Relaxed structures from a DFT study of Ag on Cu's site at the 1/2⟨110⟩ edge dislocation in Cu (Fm-3m)

They can include metastable forms and reference structures, such as a clean host or a free molecule. Learned potentials proposed many of the starting structures, and made any amorphous part.

The defect in the dipole's cell (AgCu743), relaxed in PBEsol with the first 502 atoms held:
744
Lattice="39.2928 0 0 0.0652 24.6673 2.1821 0 0 8.7284" pbc="T T T"
Cu 12.999 1.242 0.629
Cu 15.63 1.194 0.639
Cu 18.799 7.198 0.646
Cu 26.096 0.787 0.714
Cu 28.706 0.751 0.716
Cu 31.32 0.75 0.717
Cu 33.928 0.782 0.716
Cu 23.487 0.863 0.704
Cu 36.534 0.855 0.705
Cu 20.872 0.974 0.684
Cu 39.145 0.963 0.687
Cu 18.251 1.096 0.66
Cu 4.413 7.314 0.707
Cu 16.393 7.328 0.745
Cu 6.801 7.376 0.841
Cu 14.007 7.36 0.882
Cu 9.194 7.347 0.952
Cu 11.606 7.337 0.968
Cu 11.69 3.262 1.247
Cu 1.09 3.043 1.344
Cu 19.637 3.057 1.338
Cu 3.714 3.163 1.313
Cu 6.355 3.248 1.277
Cu 14.358 3.248 1.267
Cu 17.007 3.177 1.303
Cu 9.016 3.266 1.251
Cu 25.071 9.005 1.345
Cu 27.552 8.967 1.328
Cu 30.038 8.955 1.322
Cu 32.524 8.962 1.328
Cu 35.009 8.998 1.342
Cu 27.433 2.8 1.384
Cu 30.016 2.782 1.385
Cu 32.599 2.797 1.386
Cu 35.184 2.846 1.381
Cu 22.25 2.94 1.364
Cu 24.846 2.852 1.379
Cu 37.776 2.931 1.367
Cu 22.6 9.085 1.366
Cu 37.483 9.075 1.36
Cu 0.648 9.191 1.385
Cu 20.147 9.207 1.397
Cu 17.708 9.346 1.448
Cu 25.18 15.216 1.362
Cu 34.923 15.206 1.37
Cu 22.742 15.31 1.433
Cu 15.269 9.433 1.52
Cu 20.303 15.45 1.482
Cu 17.848 15.568 1.511
Cu 12.832 9.444 1.587
Cu 10.356 5.27 1.825
Cu 13.034 5.269 1.841
Cu 4.961 5.233 1.935
Cu 15.742 5.24 1.909
Cu 7.671 5.276 1.856
Cu 28.846 17.306 1.912
Cu 31.258 17.299 1.918
Cu 21.044 5.02 2.031
Cu 38.989 5.01 2.039
Cu 2.3 5.124 2.001
Cu 18.425 5.138 1.986
Cu 26.448 17.282 2.005
Cu 33.654 17.268 2.021
Cu 28.745 4.833 2.072
Cu 31.298 4.831 2.073
Cu 23.625 4.925 2.056
Cu 26.189 4.862 2.068
Cu 33.853 4.858 2.071
Cu 36.414 4.918 2.061
Cu 28.811 11.034 2.053
Cu 31.277 11.031 2.054
Cu 33.744 11.046 2.075
Cu 23.883 11.112 2.106
Cu 26.346 11.054 2.075
Cu 36.209 11.102 2.103
Cu 21.429 11.22 2.137
Cu 24.061 17.325 2.143
Cu 18.982 11.357 2.171
Cu 16.533 11.468 2.212
Cu 21.652 17.459 2.234
Cu 27.432 23.404 2.246
Cu 30.076 23.39 2.249
Cu 32.718 23.4 2.246
Cu 24.803 23.457 2.235
Cu 35.344 23.451 2.234
Cu 22.181 23.559 2.213
Cu 19.561 23.681 2.189
Cu 16.947 23.789 2.17
Cu 19.193 17.585 2.266
Cu 14.316 1.224 2.814
Cu 16.941 1.15 2.831
Cu 24.998 6.94 2.784
Cu 27.512 6.899 2.781
Cu 30.03 6.886 2.78
Cu 32.547 6.896 2.782
Cu 35.064 6.934 2.784
Cu 22.495 7.017 2.787
Cu 37.572 7.008 2.784
Cu 0.765 7.115 2.794
Cu 20.02 7.13 2.805
Cu 3.209 7.248 2.841
Cu 25.143 13.148 2.826
Cu 27.597 13.119 2.782
Cu 30.048 13.114 2.764
Cu 32.5 13.112 2.784
Cu 34.956 13.138 2.828
Cu 30.013 0.746 2.898
Cu 24.791 0.82 2.893
Cu 27.4 0.765 2.898
Cu 32.625 0.761 2.899
Cu 35.231 0.814 2.894
Cu 22.18 0.915 2.877
Cu 37.838 0.906 2.879
Cu 19.562 1.036 2.854
Cu 17.591 7.269 2.869
Cu 22.69 13.235 2.871
Cu 20.244 13.369 2.907
Cu 17.794 13.494 2.938
Cu 5.608 7.36 2.953
Cu 15.2 7.36 2.996
Cu 20.692 19.578 3.042
Cu 18.099 19.684 3.009
Cu 12.81 7.347 3.118
Cu 7.995 7.365 3.088
Cu 23.334 19.458 3.099
Cu 10.399 7.336 3.155
Cu 26.039 19.384 3.182
Cu 28.735 19.375 3.229
Cu 31.409 19.37 3.226
Cu 34.108 19.375 3.173
Cu 7.683 3.263 3.444
Cu 10.353 3.264 3.428
Cu 13.026 3.259 3.437
Cu 20.946 2.996 3.534
Cu 39.077 2.984 3.539
Cu 2.4 3.104 3.512
Cu 18.324 3.12 3.504
Cu 5.032 3.214 3.477
Cu 15.685 3.222 3.467
Cu 23.833 9.04 3.537
Cu 26.311 8.982 3.518
Cu 28.795 8.958 3.506
Cu 31.281 8.956 3.506
Cu 33.767 8.975 3.517
Cu 36.248 9.031 3.533
Cu 26.4 15.2 3.506
Cu 28.835 15.202 3.456
Cu 31.267 15.197 3.458
Cu 33.703 15.189 3.514
Cu 26.14 2.821 3.565
Cu 28.725 2.787 3.567
Cu 31.308 2.786 3.568
Cu 33.891 2.817 3.567
Cu 23.549 2.892 3.555
Cu 36.479 2.884 3.558
Cu 21.371 9.142 3.562
Cu 38.715 9.129 3.553
Cu 18.926 9.278 3.602
Cu 36.143 15.245 3.589
Cu 23.96 15.253 3.582
Cu 21.523 15.38 3.643
Cu 14.05 9.445 3.74
Cu 16.489 9.4 3.664
Cu 19.077 15.513 3.68
Cu 16.613 15.611 3.704
Cu 22.108 21.536 3.732
Cu 19.487 21.659 3.703
Cu 16.885 21.76 3.683
Cu 24.745 21.429 3.769
Cu 27.402 21.386 3.801
Cu 30.075 21.38 3.811
Cu 32.746 21.379 3.798
Cu 35.399 21.422 3.766
Cu 9.018 5.274 4.016
Cu 11.693 5.269 4.009
Cu 17.093 5.196 4.133
Cu 6.315 5.265 4.074
Cu 14.385 5.262 4.051
Cu 27.644 17.294 4.13
Cu 30.053 17.308 4.084
Cu 32.459 17.282 4.141
Cu 24.909 4.889 4.246
Cu 35.132 4.884 4.25
Cu 22.338 4.968 4.228
Cu 37.699 4.961 4.234
Cu 0.993 5.065 4.204
Cu 19.741 5.077 4.194
Cu 3.622 5.183 4.154
Cu 27.579 11.041 4.244
Cu 30.044 11.031 4.232
Cu 32.511 11.035 4.245
Cu 27.468 4.844 4.253
Cu 30.021 4.828 4.255
Cu 32.575 4.841 4.255
Cu 25.114 11.077 4.273
Cu 34.978 11.068 4.271
Cu 37.438 11.149 4.3
Cu 22.654 11.16 4.304
Cu 20.205 11.288 4.336
Cu 25.255 17.287 4.257
Cu 34.846 17.277 4.274
Cu 15.642 23.831 4.346
Cu 17.758 11.419 4.373
Cu 15.305 11.501 4.418
Cu 22.862 17.388 4.38
Cu 20.428 17.526 4.438
Cu 26.115 23.425 4.424
Cu 28.753 23.394 4.43
Cu 31.399 23.391 4.43
Cu 34.033 23.419 4.424
Cu 23.492 23.503 4.407
Cu 36.653 23.495 4.406
Cu 20.87 23.62 4.383
Cu 18.253 23.739 4.361
Cu 17.949 17.636 4.453
Cu 20.872 0.974 5.048
Cu 18.251 1.096 5.024
Cu 12.999 1.242 4.993
Cu 15.63 1.194 5.003
Cu 26.254 6.915 4.964
Cu 28.771 6.889 4.962
Cu 31.288 6.888 4.963
Cu 33.806 6.911 4.966
Cu 23.744 6.974 4.967
Cu 36.32 6.966 4.966
Cu 21.253 7.069 4.975
Cu 38.819 7.058 4.969
Cu 1.993 7.179 4.992
Cu 18.799 7.198 5.011
Cu 26.37 13.128 4.984
Cu 28.823 13.116 4.951
Cu 31.274 13.112 4.952
Cu 33.728 13.119 4.987
Cu 23.916 13.183 5.031
Cu 36.183 13.174 5.033
Cu 26.096 0.787 5.079
Cu 28.706 0.751 5.08
Cu 31.32 0.75 5.081
Cu 33.928 0.782 5.08
Cu 23.487 0.863 5.068
Cu 36.534 0.855 5.07
Cu 39.145 0.963 5.051
Cu 4.413 7.314 5.071
Cu 16.393 7.328 5.109
Cu 21.467 13.3 5.072
Cu 19.02 13.436 5.105
Cu 16.565 13.54 5.136
Cu 6.801 7.376 5.206
Cu 14.007 7.36 5.246
Cu 22.005 19.517 5.248
Cu 19.391 19.634 5.205
Cu 16.812 19.727 5.182
Cu 9.194 7.347 5.316
Cu 11.606 7.337 5.332
Cu 24.681 19.411 5.322
Cu 35.464 19.403 5.313
Cu 27.392 19.376 5.395
Cu 30.071 19.374 5.415
Cu 32.754 19.367 5.389
Cu 6.355 3.248 5.641
Cu 14.358 3.248 5.632
Cu 9.016 3.266 5.615
Cu 11.69 3.262 5.612
Cu 30.051 15.202 5.632
Cu 27.433 2.8 5.749
Cu 35.184 2.846 5.746
Cu 22.25 2.94 5.728
Cu 24.846 2.852 5.743
Cu 37.776 2.931 5.731
Cu 1.09 3.043 5.708
Cu 19.637 3.057 5.702
Cu 3.714 3.163 5.677
Cu 17.007 3.177 5.668
Cu 25.071 9.005 5.709
Cu 27.552 8.967 5.693
Cu 30.038 8.955 5.686
Cu 32.524 8.962 5.692
Cu 35.009 8.998 5.707
Cu 22.6 9.085 5.73
Cu 37.483 9.075 5.724
Cu 25.18 15.216 5.727
Cu 27.619 15.199 5.657
Cu 32.484 15.189 5.662
Cu 34.923 15.206 5.734
Cu 30.016 2.782 5.75
Cu 32.599 2.797 5.75
Cu 0.648 9.191 5.75
Cu 20.147 9.207 5.761
Cu 17.708 9.346 5.812
Cu 22.742 15.31 5.798
Cu 20.303 15.45 5.846
Cu 15.269 9.433 5.884
Cu 17.848 15.568 5.875
Cu 23.424 21.477 5.933
Cu 20.795 21.598 5.898
Cu 18.184 21.713 5.874
Cu 12.832 9.444 5.951
Cu 26.071 21.399 5.969
Cu 28.737 21.382 5.991
Cu 31.411 21.378 5.99
Cu 34.075 21.391 5.966
Cu 7.671 5.276 6.22
Cu 10.356 5.27 6.189
Cu 13.034 5.268 6.205
Cu 18.425 5.138 6.35
Cu 4.961 5.233 6.299
Cu 15.742 5.24 6.273
Cu 28.846 17.306 6.276
Cu 31.258 17.299 6.282
Cu 28.745 4.833 6.436
Cu 31.298 4.831 6.437
Cu 23.625 4.925 6.421
Cu 26.189 4.862 6.432
Cu 33.853 4.858 6.435
Cu 36.414 4.918 6.425
Cu 21.044 5.02 6.395
Cu 38.989 5.01 6.403
Cu 2.3 5.124 6.365
Cu 28.811 11.034 6.417
Cu 31.277 11.031 6.418
Cu 33.744 11.046 6.439
Cu 26.346 11.054 6.439
Cu 26.448 17.282 6.369
Cu 33.654 17.268 6.385
Cu 23.883 11.112 6.471
Cu 36.209 11.102 6.468
Cu 21.429 11.22 6.501
Cu 18.982 11.357 6.535
Cu 24.061 17.325 6.507
Cu 16.947 23.789 6.534
Cu 16.533 11.468 6.577
Cu 21.652 17.459 6.599
Cu 19.193 17.585 6.631
Cu 27.432 23.404 6.61
Cu 30.076 23.39 6.613
Cu 32.718 23.4 6.61
Cu 24.803 23.457 6.599
Cu 35.344 23.451 6.598
Cu 22.181 23.559 6.577
Cu 19.561 23.681 6.553
Cu 24.998 6.94 7.148
Cu 27.512 6.899 7.145
Cu 30.03 6.886 7.144
Cu 32.547 6.896 7.146
Cu 35.064 6.934 7.148
Cu 37.572 7.008 7.148
Cu 27.597 13.119 7.146
Cu 30.049 13.114 7.128
Cu 32.5 13.112 7.148
Cu 22.18 0.915 7.241
Cu 37.838 0.906 7.243
Cu 19.562 1.036 7.218
Cu 14.316 1.224 7.178
Cu 16.941 1.15 7.195
Cu 22.495 7.017 7.151
Cu 0.765 7.115 7.157
Cu 20.02 7.13 7.168
Cu 3.209 7.248 7.204
Cu 17.591 7.269 7.233
Cu 25.143 13.148 7.19
Cu 34.956 13.138 7.192
Cu 22.69 13.235 7.235
Cu 30.013 0.746 7.262
Cu 24.791 0.82 7.256
Cu 27.4 0.765 7.262
Cu 32.625 0.761 7.263
Cu 35.231 0.814 7.258
Cu 5.608 7.36 7.316
Cu 20.244 13.369 7.271
Cu 17.794 13.494 7.303
Cu 15.2 7.36 7.36
Cu 20.692 19.578 7.406
Cu 18.099 19.684 7.374
Cu 10.399 7.336 7.519
Cu 12.809 7.347 7.482
Cu 7.995 7.365 7.452
Cu 26.039 19.384 7.546
Cu 34.108 19.375 7.537
Cu 23.334 19.458 7.463
Cu 28.735 19.375 7.593
Cu 31.409 19.37 7.59
Cu 5.032 3.214 7.841
Cu 15.685 3.222 7.83
Cu 7.683 3.263 7.808
Cu 10.353 3.264 7.792
Cu 13.026 3.259 7.801
Cu 28.835 15.202 7.82
Cu 31.267 15.197 7.823
Cu 26.14 2.821 7.929
Cu 28.725 2.787 7.931
Cu 31.308 2.786 7.932
Cu 33.891 2.817 7.931
Cu 23.549 2.892 7.919
Cu 36.479 2.884 7.921
Cu 20.946 2.996 7.898
Cu 39.077 2.984 7.902
Cu 2.4 3.104 7.875
Cu 18.324 3.12 7.868
Cu 23.833 9.04 7.901
Cu 26.311 8.982 7.882
Cu 28.795 8.958 7.869
Cu 31.281 8.956 7.869
Cu 33.767 8.975 7.881
Cu 36.248 9.031 7.896
Cu 21.371 9.142 7.926
Cu 38.715 9.129 7.917
Cu 26.4 15.2 7.871
Cu 33.703 15.189 7.878
Cu 23.96 15.253 7.947
Cu 18.926 9.278 7.965
Cu 16.489 9.4 8.028
Cu 36.143 15.245 7.954
Cu 21.523 15.379 8.007
Cu 19.077 15.513 8.045
Cu 16.885 21.76 8.048
Cu 14.05 9.445 8.104
Cu 16.613 15.611 8.069
Cu 24.745 21.429 8.134
Cu 35.399 21.422 8.13
Cu 22.108 21.536 8.097
Cu 19.487 21.659 8.067
Cu 27.402 21.386 8.165
Cu 30.075 21.38 8.176
Cu 32.746 21.379 8.162
Cu 6.315 5.265 8.438
Cu 9.018 5.274 8.38
Cu 11.693 5.269 8.373
Cu 14.385 5.262 8.414
Cu 30.053 17.308 8.448
Cu 3.622 5.183 8.518
Cu 17.093 5.196 8.497
Cu 27.644 17.294 8.494
Cu 32.459 17.282 8.506
Cu 27.468 4.844 8.616
Cu 30.021 4.828 8.618
Cu 32.575 4.841 8.619
Cu 24.909 4.889 8.609
Cu 35.132 4.884 8.613
Cu 22.338 4.968 8.592
Cu 37.699 4.961 8.597
Cu 0.993 5.065 8.568
Cu 19.741 5.077 8.558
Cu 27.579 11.041 8.608
Cu 30.044 11.031 8.596
Cu 32.511 11.035 8.608
Cu 25.114 11.077 8.637
Cu 34.978 11.068 8.635
Cu 25.255 17.287 8.622
Cu 34.846 17.277 8.638
Cu 37.438 11.149 8.663
Cu 22.654 11.16 8.668
Cu 20.205 11.288 8.699
Cu 17.758 11.419 8.737
Cu 22.862 17.388 8.744
Cu 20.87 23.62 8.748
Cu 18.253 23.739 8.725
Cu 15.642 23.831 8.711
Cu 15.305 11.501 8.782
Cu 20.428 17.526 8.803
Cu 17.949 17.636 8.818
Cu 26.115 23.425 8.789
Cu 28.753 23.394 8.795
Cu 31.399 23.391 8.795
Cu 34.033 23.419 8.789
Cu 23.492 23.503 8.771
Cu 36.653 23.495 8.771
Cu 26.254 6.915 9.328
Cu 28.771 6.889 9.326
Cu 31.288 6.888 9.327
Cu 33.806 6.911 9.329
Cu 23.744 6.974 9.331
Cu 36.32 6.966 9.33
Cu 21.253 7.069 9.338
Cu 38.819 7.058 9.332
Cu 26.37 13.128 9.349
Cu 28.823 13.116 9.315
Cu 31.274 13.112 9.317
Cu 1.993 7.179 9.356
Cu 33.728 13.119 9.352
Cu 23.916 13.183 9.396
Cu 36.183 13.174 9.398
Cu 21.467 13.3 9.436
Cu 19.02 13.436 9.47
Cu 16.565 13.54 9.501
Cu 16.812 19.727 9.546
Cu 22.005 19.517 9.613
Cu 19.391 19.634 9.57
Cu 24.681 19.411 9.687
Cu 35.464 19.403 9.677
Cu 27.392 19.376 9.76
Cu 30.071 19.374 9.78
Cu 32.754 19.367 9.753
Cu 27.619 15.199 10.022
Cu 30.051 15.202 9.997
Cu 32.484 15.189 10.027
Cu 18.184 21.713 10.239
Cu 26.071 21.399 10.334
Cu 34.075 21.391 10.331
Cu 23.424 21.477 10.297
Cu 20.795 21.598 10.263
Cu 28.737 21.382 10.356
Cu 31.411 21.378 10.355
Cu 5.088 1.187 0.64
Cu 7.713 1.243 0.627
Cu 10.354 1.254 0.626
Cu 2.469 1.083 0.663
Cu 3.088 9.328 1.431
Cu 37.359 15.303 1.439
Cu 5.526 9.429 1.501
Cu 0.504 15.439 1.485
Cu 2.959 15.558 1.512
Cu 5.434 15.633 1.548
Cu 15.378 15.643 1.531
Cu 12.898 15.678 1.546
Cu 10.4 9.441 1.608
Cu 7.967 9.452 1.575
Cu 7.925 15.673 1.563
Cu 10.414 15.688 1.552
Cu 38.663 11.207 2.131
Cu 1.816 11.34 2.164
Cu 4.265 11.459 2.205
Cu 36.038 17.319 2.158
Cu 38.449 17.452 2.244
Cu 37.961 23.551 2.214
Cu 1.284 23.672 2.192
Cu 3.899 23.78 2.168
Cu 6.506 23.861 2.152
Cu 9.114 23.894 2.155
Cu 11.73 23.897 2.16
Cu 14.34 23.863 2.162
Cu 6.721 11.515 2.256
Cu 9.175 11.53 2.288
Cu 11.627 11.526 2.29
Cu 14.079 11.518 2.259
Cu 1.613 17.576 2.271
Cu 4.101 17.669 2.275
Cu 6.637 17.729 2.275
Cu 14.195 17.732 2.275
Cu 16.702 17.677 2.273
Cu 9.178 17.755 2.277
Cu 11.686 17.756 2.278
Cu 3.778 1.14 2.833
Cu 6.399 1.223 2.814
Cu 9.033 1.254 2.807
Cu 11.678 1.251 2.808
Cu 1.16 1.023 2.857
Cu 37.406 13.225 2.871
Cu 0.558 13.356 2.906
Cu 3.006 13.48 2.936
Cu 5.469 13.564 2.975
Cu 7.938 13.601 3.002
Cu 10.408 13.608 3.006
Cu 12.872 13.602 2.996
Cu 15.336 13.571 2.969
Cu 0.142 19.568 3.04
Cu 2.73 19.676 3.01
Cu 5.302 19.759 2.973
Cu 7.869 19.806 2.967
Cu 10.426 19.818 2.987
Cu 12.977 19.804 2.989
Cu 15.532 19.761 2.994
Cu 36.804 19.451 3.092
Cu 1.869 9.258 3.587
Cu 4.306 9.386 3.644
Cu 38.576 15.37 3.647
Cu 6.747 9.447 3.721
Cu 1.726 15.501 3.682
Cu 4.187 15.596 3.705
Cu 6.679 15.662 3.733
Cu 9.177 15.678 3.734
Cu 11.659 15.684 3.732
Cu 14.14 15.664 3.721
Cu 38.03 21.528 3.732
Cu 1.353 21.649 3.704
Cu 3.956 21.752 3.679
Cu 6.545 21.837 3.656
Cu 14.298 21.828 3.676
Cu 9.129 21.858 3.667
Cu 11.715 21.86 3.674
Cu 9.185 9.445 3.779
Cu 11.617 9.439 3.786
Cu 0.594 11.272 4.329
Cu 5.202 23.829 4.341
Cu 7.81 23.886 4.335
Cu 10.42 23.898 4.339
Cu 13.034 23.883 4.342
Cu 3.038 11.401 4.365
Cu 5.491 11.489 4.41
Cu 37.238 17.383 4.392
Cu 0.378 17.516 4.444
Cu 5.347 17.703 4.411
Cu 7.929 17.745 4.411
Cu 39.271 23.61 4.384
Cu 2.594 23.728 4.36
Cu 7.95 11.52 4.455
Cu 10.403 11.523 4.475
Cu 12.852 11.524 4.46
Cu 2.853 17.625 4.454
Cu 12.942 17.747 4.458
Cu 15.45 17.709 4.456
Cu 10.433 17.756 4.457
Cu 2.468 1.085 5.028
Cu 5.088 1.189 5.005
Cu 7.714 1.245 4.992
Cu 10.356 1.257 4.99
Cu 38.629 13.288 5.071
Cu 1.779 13.42 5.104
Cu 4.23 13.516 5.133
Cu 6.585 19.83 5.128
Cu 6.703 13.573 5.166
Cu 9.179 13.593 5.185
Cu 11.641 13.606 5.186
Cu 14.104 13.591 5.166
Cu 38.128 19.509 5.244
Cu 1.441 19.624 5.204
Cu 4.023 19.718 5.176
Cu 9.143 19.811 5.164
Cu 11.7 19.813 5.169
Cu 14.253 19.786 5.172
Cu 3.088 9.326 5.795
Cu 37.358 15.302 5.803
Cu 0.5 15.438 5.849
Cu 7.841 21.861 5.847
Cu 5.526 9.427 5.864
Cu 7.967 9.45 5.938
Cu 2.949 15.552 5.877
Cu 5.411 15.588 5.885
Cu 7.948 15.628 5.902
Cu 15.379 15.643 5.896
Cu 10.422 15.682 5.917
Cu 12.901 15.677 5.91
Cu 36.716 21.47 5.93
Cu 39.341 21.589 5.898
Cu 2.656 21.704 5.872
Cu 5.246 21.807 5.853
Cu 13.005 21.848 5.856
Cu 15.591 21.8 5.86
Cu 10.422 21.863 5.852
Cu 10.401 9.439 5.972
Cu 38.664 11.207 6.496
Cu 1.817 11.341 6.529
Cu 36.037 17.319 6.522
Cu 3.896 23.786 6.533
Cu 6.505 23.865 6.52
Cu 9.118 23.901 6.52
Cu 11.728 23.895 6.523
Cu 14.339 23.863 6.525
Cu 4.264 11.453 6.57
Cu 6.721 11.51 6.617
Cu 14.078 11.518 6.624
Cu 38.445 17.452 6.608
Cu 1.601 17.575 6.635
Cu 4.061 17.67 6.639
Ag 6.638 17.734 6.641
Cu 14.199 17.732 6.64
Cu 16.703 17.677 6.637
Cu 9.218 17.756 6.641
Cu 11.697 17.756 6.642
Cu 37.962 23.55 6.577
Cu 1.287 23.67 6.554
Cu 9.177 11.524 6.653
Cu 11.626 11.527 6.655
Cu 1.158 1.026 7.223
Cu 3.778 1.141 7.199
Cu 6.399 1.223 7.178
Cu 9.033 1.254 7.173
Cu 11.68 1.254 7.174
Cu 37.407 13.226 7.236
Cu 0.56 13.357 7.271
Cu 3.01 13.483 7.303
Cu 5.468 13.552 7.337
Cu 15.335 13.572 7.334
Cu 7.939 13.588 7.364
Cu 10.404 13.611 7.373
Cu 12.87 13.604 7.361
Cu 0.138 19.569 7.405
Cu 2.718 19.681 7.373
Cu 5.266 19.803 7.368
Cu 10.436 19.824 7.35
Cu 12.981 19.805 7.353
Cu 15.533 19.761 7.358
Cu 7.902 19.856 7.362
Cu 36.803 19.451 7.456
Cu 1.87 9.259 7.952
Cu 4.306 9.386 8.01
Cu 38.578 15.371 8.012
Cu 1.73 15.504 8.048
Cu 3.939 21.769 8.049
Cu 6.544 21.839 8.032
Cu 14.299 21.829 8.039
Cu 9.144 21.878 8.038
Cu 11.719 21.864 8.038
Cu 6.747 9.448 8.086
Cu 9.184 9.445 8.144
Cu 4.199 15.606 8.071
Cu 6.68 15.614 8.124
Cu 9.165 15.688 8.1
Cu 11.655 15.686 8.098
Cu 14.138 15.665 8.086
Cu 38.029 21.529 8.096
Cu 1.348 21.653 8.069
Cu 11.616 9.441 8.151
Cu 0.595 11.273 8.694
Cu 3.041 11.406 8.731
Cu 39.269 23.611 8.749
Cu 2.588 23.734 8.728
Cu 5.2 23.831 8.707
Cu 7.811 23.888 8.701
Cu 10.427 23.906 8.707
Cu 13.036 23.885 8.706
Cu 5.492 11.492 8.777
Cu 7.949 11.523 8.822
Cu 10.401 11.53 8.841
Cu 12.851 11.525 8.825
Cu 37.238 17.383 8.757
Cu 0.378 17.518 8.81
Cu 2.851 17.629 8.823
Cu 12.942 17.748 8.824
Cu 15.45 17.709 8.821
Cu 10.434 17.761 8.827
Cu 5.345 17.704 8.868
Cu 7.93 17.747 8.87
Cu 38.63 13.289 9.436
Cu 1.783 13.423 9.468
Cu 4.239 13.533 9.501
Cu 6.703 13.576 9.542
Cu 14.103 13.592 9.53
Cu 4.006 19.726 9.546
Cu 6.587 19.783 9.519
Cu 9.159 19.821 9.533
Cu 11.705 19.816 9.535
Cu 14.255 19.787 9.537
Cu 9.17 13.611 9.552
Cu 11.638 13.609 9.551
Cu 38.126 19.509 9.609
Cu 1.436 19.626 9.571
Cu 2.65 21.708 10.241
Cu 5.249 21.795 10.212
Cu 7.839 21.848 10.207
Cu 13.008 21.85 10.221
Cu 15.591 21.8 10.225
Cu 10.428 21.867 10.22
Cu 36.715 21.471 10.295
Cu 39.338 21.591 10.264
